Relaxed crystal structures

Cu3SnO5 (P63/mmc), relaxed in r2SCAN+rVV10:
{"group": "P6_3/mmc", "cell": {"a": 3.23, "c": 22.829}, "sites": [["Cu", "2b", 0, 0, 0.25], ["Cu", "4f", "1/3", "2/3", 0.6496], ["Sn", "2a", 0, 0, 0], ["O", "2c", "1/3", "2/3", 0.25], ["O", "4e", 0, 0, 0.1547], ["O", "4f", "1/3", "2/3", 0.0425]]}

Cu3SnO5 (P1), relaxed in r2SCAN+rVV10:
{"group": "P1", "cell": {"a": 3.172, "b": 5.25, "c": 6.352, "alpha": 85.32, "beta": 76.9, "gamma": 101.17}, "sites": [["Sn", "1a", 0, 0, 0], ["Cu", "1a", 0.2169, 0.8114, 0.4317], ["Cu", "1a", 0.5884, 0.4223, 0.2065], ["Cu", "1a", 0.8031, 0.2575, 0.5989], ["O", "1a", 0.6065, 0.2693, 0.9339], ["O", "1a", 0.374, 0.745, 0.1098], ["O", "1a", 0.8027, 0.1166, 0.3058], ["O", "1a", 0.0803, 0.9861, 0.683], ["O", "1a", 0.6512, 0.5556, 0.4755]]}

Cu3SnO5 (P1), relaxed in r2SCAN+rVV10:
{"group": "P1", "cell": {"a": 4.742, "b": 3.252, "c": 12.616, "alpha": 88.27, "beta": 93.92, "gamma": 91.5}, "sites": [["Sn", "1a", 0.991, 0.984, 0.904], ["Sn", "1a", 0.5234, 0.4643, 0.0849], ["Cu", "1a", 0.4526, 0.806, 0.2937], ["Cu", "1a", 0.9717, 0.2569, 0.2859], ["Cu", "1a", 0.4388, 0.2602, 0.4954], ["Cu", "1a", 0.9424, -0.238, 0.4936], ["Cu", "1a", 0.9071, 0.2674, 0.6907], ["Cu", "1a", 0.4293, 0.7048, 0.7079], ["O", "1a", 0.3543, -0.0276, 0.0004], ["O", "1a", 0.8517, 0.4753, 0.9884], ["O", "1a", 0.2382, 0.4851, 0.1944], ["O", "1a", 0.7056, -0.0242, 0.1775], ["O", "1a", 0.1983, 0.5682, 0.3943], ["O", "1a", 0.7081, 0.0888, 0.3915], ["O", "1a", 1.1836, 0.4566, 0.5983], ["O", "1a", 0.6736, -0.0702, 0.5934], ["O", "1a", 0.6643, 1.0559, 0.794], ["O", "1a", 0.1441, 0.5129, 0.8125]]}

Cu3SnO5 (P1), relaxed in r2SCAN+rVV10:
{"group": "P1", "cell": {"a": 4.718, "b": 3.259, "c": 50.082, "alpha": 90.28, "beta": 86.35, "gamma": 89.98}, "sites": [["Sn", "1a", 0, 0, 0], ["Sn", "1a", 0.4748, 0.5012, 0.0466], ["Sn", "1a", 0.941, 1.0047, 0.0936], ["Sn", "1a", 0.4099, 0.5083, 0.1407], ["Sn", "1a", 0.8781, 1.0119, 0.1877], ["Sn", "1a", 0.3456, 0.5155, 0.2348], ["Sn", "1a", 0.8158, 1.019, 0.2818], ["Sn", "1a", 0.2781, 0.5199, 0.3284], ["Cu", "1a", 0.2077, 0.7731, 0.3822], ["Cu", "1a", 0.7286, 0.2124, 0.3775], ["Cu", "1a", 0.2479, 0.2397, 0.4316], ["Cu", "1a", 0.7408, 0.732, 0.4312], ["Cu", "1a", 0.2523, 0.759, 0.4833], ["Cu", "1a", 0.7509, 0.2578, 0.4832], ["Cu", "1a", 0.2226, 0.2258, 0.5353], ["Cu", "1a", 0.7205, 0.7259, 0.5354], ["Cu", "1a", 0.1531, 0.7515, 0.5872], ["Cu", "1a", 0.6512, 0.2512, 0.5873], ["Cu", "1a", 1.0654, 0.2493, 0.6389], ["Cu", "1a", 0.5635, 0.7495, 0.639], ["Cu", "1a", 0.9731, 0.7546, 0.6905], ["Cu", "1a", 0.4712, 0.2543, 0.6906], ["Cu", "1a", 0.88, 0.2583, 0.7421], ["Cu", "1a", 0.3781, 0.7585, 0.7422], ["Cu", "1a", 0.7868, 0.7626, 0.7937], ["Cu", "1a", 0.2851, 0.2622, 0.7938], ["Cu", "1a", 0.6941, 0.267, 0.8454], ["Cu", "1a", 0.1917, 0.7662, 0.8454], ["Cu", "1a", 0.5976, 0.776, 0.8971], ["Cu", "1a", 0.1015, 0.268, 0.8968], ["Cu", "1a", 0.9948, 0.7449, 0.9463], ["Cu", "1a", 0.514, 0.3009, 0.9507], ["O", "1a", 0.3098, 0.9997, 0.0267], ["O", "1a", 0.8203, 0.4986, 0.02], ["O", "1a", 0.1422, 0.5033, 0.0747], ["O", "1a", 0.6452, 1.0025, 0.0656], ["O", "1a", 0.2316, 1.0069, 0.1221], ["O", "1a", 0.7394, 0.5062, 0.1122], ["O", "1a", 0.0817, 0.5105, 0.1693], ["O", "1a", 0.5884, 1.0097, 0.1591], ["O", "1a", 0.1691, 1.0141, 0.2162], ["O", "1a", 0.6748, 0.5133, 0.2063], ["O", "1a", 0.0121, 0.5176, 0.2628], ["O", "1a", 0.5212, 1.0168, 0.2537], ["O", "1a", 0.1251, 1.0216, 0.3084], ["O", "1a", 0.6239, 0.5205, 0.3017], ["O", "1a", -0.0457, 0.5863, 0.3566], ["O", "1a", 0.4379, 1.0371, 0.3512], ["O", "1a", -0.0198, 0.4166, 0.4062], ["O", "1a", 0.4897, -0.0526, 0.4051], ["O", "1a", 1.003, 0.5393, 0.4573], ["O", "1a", 0.504, 1.0352, 0.4572], ["O", "1a", 0.9969, 0.4871, 0.5093], ["O", "1a", 0.4975, -0.0124, 0.5093], ["O", "1a", 0.943, 0.4556, 0.5614], ["O", "1a", 0.4432, 0.9565, 0.5614], ["O", "1a", 0.8599, 0.5508, 0.6132], ["O", "1a", 0.36, 0.0493, 0.6132], ["O", "1a", 0.7686, 0.4472, 0.6648], ["O", "1a", 0.2686, 0.9487, 0.6648], ["O", "1a", 0.6756, 0.5619, 0.7164], ["O", "1a", 0.1756, 0.0603, 0.7164], ["O", "1a", 0.5825, 0.4548, 0.768], ["O", "1a", 1.0825, 0.9564, 0.768], ["O", "1a", 0.4895, 0.5696, 0.8196], ["O", "1a", 0.9892, 0.0686, 0.8196], ["O", "1a", 0.3969, 0.4649, 0.8712], ["O", "1a", 0.896, 0.9631, 0.8711], ["O", "1a", 0.3063, 0.565, 0.9232], ["O", "1a", 0.7988, 0.0941, 0.9222], ["O", "1a", 0.7099, 0.9329, 0.9722], ["O", "1a", 0.1882, 0.4819, 0.9771]]}

Cu3SnO5 (Cm), relaxed in r2SCAN+rVV10:
{"group": "Cm", "cell": {"a": 10.333, "b": 3.957, "c": 7.625, "beta": 138.98}, "sites": [["Sn", "2a", 0, 0, 0], ["Cu", "2a", 0.5902, 0, 0.7874], ["Cu", "2a", 0.398, 0, 0.2501], ["Cu", "2a", 0.1983, 0, 0.5453], ["O", "2a", 0.466, 0, -0.1018], ["O", "2a", 0.2784, 0, 0.3706], ["O", "2a", 0.6819, 0, 0.638], ["O", "2a", 0.1309, 0, 0.8822], ["O", "2a", 0.9349, 0, 0.1964]]}

Cu3SnO5 (P21), relaxed in r2SCAN+rVV10:
{"group": "P2_1", "cell": {"a": 3.259, "b": 4.718, "c": 49.984, "beta": 90.25}, "sites": [["Sn", "2a", 0.7413, -0.0042, 0.8358], ["Sn", "2a", 0.242, 0.502, 0.8824], ["Sn", "2a", 0.7452, 0, 0.9294], ["Sn", "2a", 0.2484, 0.5007, 0.9765], ["Cu", "2a", 0.0464, 0.4782, 0.7866], ["Cu", "2a", 0.4881, 0.9582, 0.7821], ["Cu", "2a", 0.523, 0.5276, 0.733], ["Cu", "2a", 0.0152, 0.0331, 0.7326], ["Cu", "2a", 0.0148, 0.5894, 0.6813], ["Cu", "2a", 0.5137, 0.0889, 0.6812], ["Cu", "2a", 0.5119, 0.6465, 0.6296], ["Cu", "2a", 0.0117, 0.1466, 0.6296], ["Cu", "2a", 0.0036, 0.6999, 0.5779], ["Cu", "2a", 0.5036, 0.1999, 0.5779], ["Cu", "2a", 0.5194, 0.7369, 0.526], ["Cu", "2a", 0.0194, 0.2369, 0.526], ["O", "2a", 0.7496, 0.6918, 0.9949], ["O", "2a", 0.7471, 0.3099, 0.9579], ["O", "2a", 0.2464, 0.8109, 0.948], ["O", "2a", 0.2439, 0.1884, 0.9105], ["O", "2a", 0.7432, 0.6853, 0.9014], ["O", "2a", 0.7407, 0.3236, 0.8625], ["O", "2a", 0.2397, 0.8294, 0.8558], ["O", "2a", 0.2239, 0.1697, 0.813], ["O", "2a", 0.6748, 0.689, 0.8078], ["O", "2a", 0.3116, 0.2552, 0.7591], ["O", "2a", 0.8417, 0.7468, 0.758], ["O", "2a", 0.2129, 0.3104, 0.7071], ["O", "2a", 0.7096, 0.8096, 0.707], ["O", "2a", 0.3167, 0.3683, 0.6554], ["O", "2a", 0.8172, 0.868, 0.6554], ["O", "2a", 0.2074, 0.4246, 0.6038], ["O", "2a", 0.7074, 0.9246, 0.6038], ["O", "2a", 0.2966, 0.4741, 0.5521], ["O", "2a", 0.7965, 0.9741, 0.5521], ["O", "2a", 0.2499, 0.4971, 0.5]]}

Cu3SnO5 (P1), relaxed in HSE06+D3:
{"group": "P1", "cell": {"a": 4.775, "b": 3.208, "c": 12.468, "alpha": 87.03, "beta": 95.9, "gamma": 91.48}, "sites": [["Sn", "1a", 0.991, 0.984, 0.904], ["Sn", "1a", 0.5392, 0.4498, 0.0855], ["Cu", "1a", 0.4744, 0.8128, 0.2936], ["Cu", "1a", 0.9899, 0.2699, 0.2875], ["Cu", "1a", 0.4496, 0.2523, 0.4954], ["Cu", "1a", 0.953, 0.7539, 0.4937], ["Cu", "1a", 0.9055, 0.2446, 0.688], ["Cu", "1a", 0.4309, 0.6796, 0.7097], ["O", "1a", 0.3597, 0.963, 0.0013], ["O", "1a", 0.8569, 0.4685, 0.9888], ["O", "1a", 0.2776, 0.4371, 0.1997], ["O", "1a", 0.7337, 0.9524, 0.1782], ["O", "1a", 0.2139, 0.6021, 0.3946], ["O", "1a", 0.7246, 0.1202, 0.3922], ["O", "1a", 0.1902, 0.4083, 0.5988], ["O", "1a", 0.679, 0.8806, 0.593], ["O", "1a", 0.6589, 0.0623, 0.7923], ["O", "1a", 0.1371, 0.5169, 0.8121]]}

Cu3SnO5 (P1), relaxed in HSE06+D3:
{"group": "P1", "cell": {"a": 3.023, "b": 5.5, "c": 6.362, "alpha": 89.9, "beta": 70.97, "gamma": 97.7}, "sites": [["Sn", "1a", 0, 0, 0], ["Cu", "1a", 0.7415, 0.7203, 0.5787], ["Cu", "1a", 0.4846, 0.4431, 0.1811], ["Cu", "1a", 0.7514, 0.2253, 0.5762], ["O", "1a", 0.624, 0.2488, 0.8988], ["O", "1a", 0.399, 0.7596, 0.068], ["O", "1a", 0.8024, 0.1959, 0.2709], ["O", "1a", 0.2477, 0.9318, 0.6667], ["O", "1a", 0.2382, 0.5176, 0.4938]]}

Cu3SnO5 (P21/c), relaxed in r2SCAN+rVV10:
{"group": "P2_1/c", "cell": {"a": 29.521, "b": 4.588, "c": 5.844, "beta": 90.63}, "sites": [["Cu", "4e", 0.0267, 0.2474, 0.4286], ["Cu", "4e", 0.0776, 0.7524, 0.2761], ["Cu", "4e", 0.1312, 0.2479, 0.133], ["Cu", "4e", 0.1815, 0.752, 0.9808], ["Cu", "4e", 0.2372, 0.241, 0.3361], ["Cu", "4e", 0.2851, 0.7317, 0.1758], ["Sn", "4e", 0.3647, 0.0009, 0.9606], ["Sn", "4e", 0.4549, 0.5023, 0.1526], ["O", "4e", 0.025, 0.5283, 0.6782], ["O", "4e", 0.0794, 0.0283, 0.5264], ["O", "4e", 0.1293, 0.5274, 0.3827], ["O", "4e", 0.1839, 0.0279, 0.2305], ["O", "4e", 0.2322, 0.5259, 0.0916], ["O", "4e", 0.2913, 0.0445, 0.9347], ["O", "4e", 0.3431, 0.6491, 0.7689], ["O", "4e", 0.3897, 0.1695, 0.6579], ["O", "4e", 0.4293, 0.6743, 0.4501], ["O", "4e", 0.4809, 0.1811, 0.3582]]}
